Relaxed structures from a DFT study of these cases:
- a single Ir adatom on 4H-SiC(0001), with one H on each top Si atom
- a 2-atom Ir cluster on 4H-SiC(0001), with one H on each top Si atom
- a 3-atom Ir cluster on 4H-SiC(0001), with one H on each top Si atom

They can include metastable forms and reference structures, such as a clean host or a free molecule. Learned potentials proposed many of the starting structures, and made any amorphous part.

A slab (C48H24Ir3Si48, net moment 1 μB), relaxed in rev-vdW-DF2 with the first 36 atoms held:
123
Lattice="10.6518 0 0 -5.3259 9.2248 0 0 0 29.3" pbc="T T F"
H 0 0 2
H 5.326 0 2
H 2.663 1.537 2
H 7.989 1.537 2
H 0 3.075 2
H 5.326 3.075 2
H -2.663 4.612 2
H 2.663 4.612 2
H 0 6.15 2
H 5.326 6.15 2
H -2.663 7.687 2
H 2.663 7.687 2
C 0 0 3.098
C 5.326 0 3.098
C 2.663 1.537 3.098
C 7.989 1.537 3.098
C 0 3.075 3.098
C 5.326 3.075 3.098
C -2.663 4.612 3.098
C 2.663 4.612 3.098
C 0 6.15 3.098
C 5.326 6.15 3.098
C -2.663 7.687 3.098
C 2.663 7.687 3.098
Si 3.551 0 3.729
Si 8.876 0 3.729
Si 0.888 1.537 3.729
Si 6.214 1.537 3.729
Si -1.775 3.075 3.729
Si 3.551 3.075 3.729
Si 0.888 4.612 3.729
Si 6.214 4.612 3.729
Si -1.775 6.15 3.729
Si 3.551 6.15 3.729
Si -4.438 7.687 3.729
Si 0.888 7.687 3.729
C 8.879 0.005 5.622
C 0.891 1.542 5.626
C 6.216 1.533 5.628
C -1.776 3.076 5.629
C 3.555 3.07 5.621
C 0.883 4.612 5.622
C 6.217 4.609 5.624
C -1.78 6.149 5.628
C 3.552 6.15 5.618
C -4.435 7.691 5.623
C 0.884 7.688 5.623
C -1.775 9.223 5.628
Si 2.662 4.608 6.241
Si 5.332 6.15 6.245
Si 2.662 7.692 6.243
Si 0.004 0.006 6.257
Si 2.667 1.535 6.264
Si 7.99 1.539 6.269
Si -0.003 3.076 6.265
Si 5.33 3.069 6.259
Si 7.988 4.611 6.272
Si -0.006 6.15 6.258
Si -2.662 7.687 6.27
Si -0.001 9.223 6.269
C 0.004 0.005 8.148
C 5.33 3.07 8.149
C 2.662 4.604 8.117
C -0.004 6.15 8.148
C 5.334 6.151 8.125
C 2.662 7.695 8.121
C 5.323 0 8.168
C 2.668 1.532 8.159
C 7.989 1.541 8.168
C -0.005 3.075 8.16
C -2.662 4.611 8.174
C -2.661 7.686 8.17
Si 4.437 4.617 8.74
Si 1.785 6.148 8.736
Si 4.436 7.683 8.74
Si 7.101 0.001 8.796
Si 4.44 1.543 8.814
Si 9.764 1.535 8.808
Si 1.774 3.068 8.783
Si 7.096 3.076 8.82
Si -0.883 4.615 8.812
Si 7.098 6.15 8.807
Si -0.884 7.684 8.815
Si -3.551 9.224 8.807
C 4.414 4.618 10.582
C 1.757 6.146 10.578
C 4.421 7.673 10.589
C 7.088 0.018 10.702
C 4.434 1.541 10.734
C 9.76 1.533 10.728
C 1.757 3.041 10.678
C 7.088 3.079 10.74
C -0.883 4.614 10.728
C -3.544 6.15 10.72
C -0.887 7.684 10.734
C -3.557 9.219 10.721
Si 2.638 4.567 11.248
Si 5.29 3.121 11.324
Si 0.044 6.149 11.292
Si 5.336 6.152 11.313
Si 2.643 7.709 11.275
Si 5.306 9.189 11.282
Si 5.326 0.002 11.36
Si 2.655 1.536 11.351
Si 7.982 1.535 11.36
Si 0.005 3.071 11.35
Si -2.663 4.615 11.363
Si -2.668 7.685 11.361
H 2.627 1.544 12.848
H 0.024 3.058 12.847
H 5.336 0.013 12.857
H 7.974 1.534 12.857
H -2.6 4.627 12.856
Ir 4.481 4.672 12.916
Ir 2.064 6.121 12.895
H -2.646 7.687 12.857
Ir 4.446 7.734 12.914
H 0.239 6.16 12.958
H -5.189 9.005 13.243
H 5.874 4.013 13.412
H 4.514 4.76 14.505
H 2.26 6.103 14.472
H 4.447 7.742 14.51
